Relaxed structures from a DFT study of the aqueous cleavage of the Si-O bond of Si(OH)3-OTi(OH)3 (a cluster model of a silicate of Ti) by HF2⁻; 3 further explicit waters

They can include metastable forms and fragments. Learned potentials proposed many of the starting structures.

The reactants' complex (2 F, 13 H, 10 O, 1 Si and 1 Ti atoms, charge -1, singlet), relaxed in B3LYP-D4 in a continuum of water:
27
pbc="F F F"
O -2.439 2.612 0.355
Ti -1.543 1.25 -0.475
O -2.629 0.515 -1.716
O -0.018 1.816 -1.296
O -1.015 -0.017 0.719
Si 0.037 -1.163 1.222
O 1.332 -1.144 0.203
O -0.689 -2.621 1.293
O 0.569 -0.874 2.732
F -1.786 -1.829 -2.605
F -1.991 -3.363 -0.906
O 0.708 -0.814 -2.383
O 2.249 1.496 0.227
O 1.668 1.599 2.937
H -2.012 3.28 0.915
H -2.383 -0.369 -2.101
H 0.833 1.848 -0.788
H 2.466 1.637 3.486
H -1.177 -2.927 0.491
H 0.989 0.012 2.891
H 1.126 -1.116 -0.776
H -0.181 -1.216 -2.522
H 0.521 0.138 -2.265
H 3.131 1.686 -0.128
H 2.146 0.516 0.189
H 1.988 1.699 2.01
H -1.899 -2.648 -1.706

The products' complex (2 F, 13 H, 10 O, 1 Si and 1 Ti atoms, charge -1, singlet), relaxed in B3LYP-D4 in a continuum of water:
27
pbc="F F F"
O -2.219 0.682 1.758
Ti -0.523 0.247 2.152
O 0.644 1.503 1.395
O -0.344 0.209 3.971
O -0.104 -1.31 1.359
Si 1.604 0.111 -1.876
O 0.728 1.327 -1.232
O 2.899 -0.266 -0.979
O 0.695 -1.145 -2.325
F 2.211 0.706 -3.247
F -1.148 -1.965 -0.819
O -1.78 1.918 -2.208
O -2.978 -0.055 -0.672
O 2.548 -1.874 1.103
H -2.575 0.446 0.842
H 0.671 2.416 1.723
H 0.354 -0.288 4.428
H 0.72 1.441 -0.235
H 2.801 -0.899 -0.211
H -0.058 -1.476 -1.732
H -0.544 -1.616 0.487
H -2.01 2.816 -1.924
H -0.864 1.772 -1.872
H -2.333 -0.801 -0.779
H -2.625 0.661 -1.251
H 1.578 -1.747 1.256
H 2.652 -2.813 0.885

An intermediate (2 F, 13 H, 10 O, 1 Si and 1 Ti atoms, charge -1, singlet), relaxed in B3LYP-D4 in a continuum of water:
27
pbc="F F F"
O 0.258 -3.275 0.705
Ti 0.856 -1.562 0.591
O 1.856 -1.307 -0.953
O 1.86 -1.212 2.053
O -0.539 -0.452 0.447
Si -1.809 0.319 -0.287
O -1.53 1.245 -1.662
O -3.35 0.134 0.327
O -2.053 -1.112 -1.359
F -1.554 1.734 0.72
F -2.121 -3.317 -0.541
O 2.477 1.361 2.532
O 1.103 2.57 0.522
O 1.367 1.239 -1.93
H -0.617 -3.447 0.276
H 2.702 -1.747 -1.128
H 2.122 -0.274 2.281
H -1.495 2.196 -1.481
H -3.588 0.803 0.985
H -2.74 -1 -2.032
H -2.105 -2.272 -0.921
H 3.419 1.546 2.401
H 2.013 1.826 1.785
H 0.166 2.343 0.69
H 1.294 2.136 -0.343
H 0.395 1.194 -2.036
H 1.615 0.33 -1.643

An intermediate (2 F, 13 H, 10 O, 1 Si and 1 Ti atoms, charge -1, singlet), relaxed in B3LYP-D4 in a continuum of water:
27
pbc="F F F"
O 3.898 1.324 -0.367
Ti 2.218 0.743 0.089
O 1.127 2.184 0.207
O 2.301 -0.119 1.696
O 1.518 -0.405 -1.103
Si 0.31 -1.343 -1.733
O -0.854 -0.836 -0.233
O -0.767 -0.63 -2.756
O 0.097 -2.87 -1.098
F 1.255 -1.906 -3.021
F -1.415 1.631 0.242
O -2.778 1.085 -1.942
O -0.123 -1.237 2.322
O -1.578 0.986 2.793
H 4.514 0.81 -0.913
H 0.135 2.054 0.225
H 1.487 -0.574 2.024
H -0.567 -1.163 0.661
H -1.508 -0.079 -2.411
H 0.585 -3.552 -1.582
H -1.056 0.136 -0.091
H -2.336 1.437 -1.128
H -2.796 1.828 -2.565
H -0.342 -1.995 2.885
H -0.675 -0.472 2.639
H -1.548 1.307 1.854
H -1.101 1.656 3.306
